Relaxed structures: P63mc GaN(11-20) on Pna21 MgGeN2(010)

1 cell of GaN(11-20) on 1 of MgGeN2(010), with [0001] along [001]; the film is strained by −0.4% and −0.4% in the plane and +0.3% along its normal. The learned potential PET-MAD placed the film on the substrate, for up to three pairs of terminations. DFT then relaxed up to 6 Å on each side of the interface, with the rest of the substrate held and the rest of the film rigid, and the same atoms of each slab alone.

The interface (24 Ga, 12 Ge, 12 Mg and 48 N atoms), relaxed in r2SCAN+rVV10:
96
Lattice="5.1618 0 0 0 5.4905 0 0 0 50.4" pbc="T T F"
N 3.082 2.248 6.515
Mg 5.083 2.253 6.674
N 0.708 0.36 6.79
Ge 2.46 0.684 6.951
Mg 2.57 3.246 8.243
N 3.285 5.142 8.195
Ge 5.141 5.087 8.3
N 0.475 3.3 8.409
N 0.487 0.559 9.826
Ge 5.115 2.349 9.938
Mg 2.586 0.473 9.996
N 3.26 2.425 10.058
N 0.681 3.075 11.475
Ge 2.541 3.15 11.598
Mg 0 5.024 11.58
N 3.069 4.941 11.713
N 3.069 2.195 13.119
Ge 2.541 0.405 13.234
Mg 0 2.278 13.252
N 0.681 0.33 13.357
N 3.262 5.161 14.771
Mg 2.58 3.212 14.877
Ge 5.122 5.086 14.894
N 0.488 3.295 15.01
N 0.488 0.55 16.416
Mg 2.58 0.467 16.549
Ge 5.122 2.34 16.531
N 3.262 2.415 16.654
N 0.681 3.075 18.068
Ge 2.541 3.15 18.191
Mg 0 5.024 18.173
N 3.069 4.941 18.306
N 3.069 2.195 19.712
Ge 2.541 0.405 19.828
Mg 0 2.278 19.845
N 0.684 0.328 19.946
N 3.264 5.153 21.35
Mg 2.583 3.208 21.477
Ge 5.118 5.089 21.48
N 0.49 3.302 21.625
N 0.491 0.559 22.981
Mg 2.571 0.462 23.124
Ge 5.114 2.329 23.126
N 3.261 2.395 23.256
N 0.682 3.059 24.696
Mg 5.142 5.043 24.739
Ge 2.571 3.2 24.768
N 3.078 4.943 24.814
N 3.165 2.294 26.318
Ga 2.51 0.42 26.371
N 0.595 0.474 26.426
Ga 5.139 2.257 26.367
N 0.586 3.212 27.937
Ga 2.532 3.214 27.955
N 3.171 5.038 27.973
Ga 5.115 5.05 27.964
N 3.17 2.291 29.531
Ga 5.119 2.289 29.538
N 0.587 0.46 29.566
Ga 2.529 0.457 29.554
N 0.588 3.202 31.131
Ga 2.535 3.204 31.134
N 3.169 5.036 31.142
Ga 5.114 5.035 31.143
N 0.588 0.456 32.727
Ga 2.535 0.459 32.729
N 3.169 2.294 32.729
Ga 5.116 2.291 32.727
N 0.588 3.201 34.324
Ga 2.535 3.205 34.325
N 3.169 5.039 34.325
Ga 5.116 5.036 34.324
N 0.588 0.456 35.92
Ga 2.535 0.459 35.922
N 3.169 2.294 35.922
Ga 5.116 2.291 35.92
N 0.588 3.201 37.517
Ga 2.535 3.205 37.518
N 3.169 5.039 37.518
Ga 5.116 5.036 37.517
N 0.588 0.456 39.113
Ga 2.535 0.459 39.115
N 3.169 2.294 39.115
Ga 5.116 2.291 39.113
N 0.58 3.191 40.712
Ga 2.529 3.211 40.686
N 3.162 5.048 40.713
Ga 5.111 5.029 40.685
N 0.592 0.454 42.303
Ga 2.536 0.477 42.343
N 3.172 2.294 42.304
Ga 5.115 2.271 42.343
Ga 2.411 3.392 43.675
Ga 4.992 4.845 43.672
N 0.605 3.179 43.902
N 3.187 5.058 43.902

The strained slab of P63mc GaN(11-20) alone (24 Ga and 24 N atoms), relaxed in r2SCAN+rVV10:
48
Lattice="5.1618 0 0 0 5.4905 0 0 0 30.72" pbc="T T F"
N 0.608 0.443 6.586
N 3.188 2.309 6.587
Ga 2.416 0.64 6.8
Ga 4.997 2.112 6.8
Ga 2.54 3.221 8.14
Ga 5.121 5.022 8.14
N 0.598 3.205 8.18
N 3.178 5.037 8.181
N 0.587 0.45 9.776
Ga 2.534 0.467 9.795
N 3.167 2.303 9.777
Ga 5.115 2.286 9.795
N 0.592 3.205 11.372
Ga 2.538 3.206 11.368
N 3.173 5.039 11.373
Ga 5.119 5.038 11.367
N 0.59 0.458 12.961
Ga 2.537 0.461 12.963
N 3.171 2.296 12.963
Ga 5.118 2.292 12.961
N 0.59 3.203 14.558
Ga 2.537 3.207 14.559
N 3.171 5.041 14.559
Ga 5.118 5.038 14.558
N 0.59 0.458 16.154
Ga 2.537 0.461 16.156
N 3.171 2.296 16.156
Ga 5.118 2.292 16.154
N 0.59 3.203 17.751
Ga 2.537 3.207 17.752
N 3.171 5.041 17.752
Ga 5.118 5.038 17.751
N 0.59 0.458 19.347
Ga 2.537 0.461 19.349
N 3.171 2.296 19.349
Ga 5.118 2.292 19.347
N 0.582 3.193 20.947
Ga 2.531 3.213 20.92
N 3.164 5.05 20.947
Ga 5.113 5.031 20.919
N 0.594 0.456 22.538
N 3.174 2.296 22.538
Ga 2.538 0.479 22.578
Ga 5.117 2.273 22.578
Ga 2.413 3.394 23.909
Ga 4.994 4.847 23.907
N 0.607 3.181 24.136
N 3.189 5.06 24.136

The interface (24 Ga, 12 Ge, 12 Mg and 48 N atoms), relaxed in r2SCAN+rVV10:
96
Lattice="5.1618 0 0 0 5.4905 0 0 0 50.4" pbc="T T F"
N 0.663 3.072 6.515
Mg 5.101 4.936 6.665
N 3.093 4.948 6.799
Ge 2.328 3.316 6.932
N 3.085 2.194 8.169
Ge 2.533 0.418 8.284
Mg 5.147 2.266 8.264
N 0.681 0.328 8.403
N 3.261 5.176 9.824
Ge 5.119 5.089 9.949
Mg 2.581 3.223 9.964
N 0.478 3.295 10.059
N 0.488 0.55 11.468
Mg 2.58 0.467 11.601
Ge 5.122 2.34 11.584
N 3.262 2.415 11.707
N 0.681 3.075 13.121
Ge 2.541 3.15 13.243
Mg 0 5.024 13.226
N 3.069 4.941 13.359
N 3.069 2.195 14.765
Ge 2.541 0.405 14.88
Mg 0 2.278 14.898
N 0.681 0.33 15.003
N 3.262 5.161 16.417
Mg 2.58 3.212 16.523
Ge 5.122 5.086 16.54
N 0.488 3.295 16.656
N 0.488 0.55 18.061
Mg 2.58 0.467 18.195
Ge 5.122 2.34 18.177
N 3.262 2.415 18.3
N 0.681 3.075 19.714
Ge 2.541 3.15 19.837
Mg 0 5.024 19.819
N 3.065 4.939 19.946
N 3.07 2.189 21.343
Ge 2.547 0.403 21.467
Mg 5.16 2.276 21.493
N 0.688 0.327 21.618
N 3.269 5.142 22.984
Mg 2.578 3.203 23.102
Ge 5.114 5.063 23.134
N 0.499 3.284 23.26
N 0.48 0.526 24.695
Mg 2.577 0.474 24.75
Ge 5.061 2.346 24.763
N 3.245 2.374 24.812
N 0.592 3.177 26.312
Ga 2.569 3.209 26.378
N 3.174 5.009 26.429
Ga 5.08 5.045 26.359
N 0.594 0.453 27.933
Ga 2.545 0.447 27.963
N 3.166 2.281 27.979
Ga 5.106 2.28 27.956
N 0.589 3.205 29.529
Ga 5.111 5.039 29.54
Ga 2.539 3.208 29.552
N 3.169 5.038 29.568
N 0.588 0.463 31.129
Ga 2.535 0.467 31.142
N 3.17 2.297 31.143
Ga 5.115 2.296 31.133
N 0.588 3.208 32.726
Ga 2.536 3.212 32.727
N 3.169 5.046 32.727
Ga 5.116 5.043 32.726
N 0.588 0.463 34.322
Ga 2.536 0.466 34.324
N 3.169 2.301 34.324
Ga 5.116 2.298 34.322
N 0.588 3.208 35.919
Ga 2.536 3.212 35.92
N 3.169 5.046 35.92
Ga 5.116 5.043 35.919
N 0.588 0.463 37.515
Ga 2.536 0.466 37.517
N 3.169 2.301 37.517
Ga 5.116 2.298 37.515
N 0.588 3.208 39.111
Ga 2.536 3.212 39.113
N 3.169 5.046 39.113
Ga 5.116 5.043 39.111
N 0.581 0.453 40.711
Ga 2.53 0.473 40.684
N 3.162 2.309 40.711
Ga 5.112 2.291 40.683
N 0.593 3.206 42.302
Ga 2.537 3.229 42.342
N 3.172 5.047 42.302
Ga 5.116 5.023 42.342
Ga 2.411 0.654 43.673
Ga 4.993 2.107 43.671
N 0.606 0.441 43.9
N 3.188 2.32 43.9
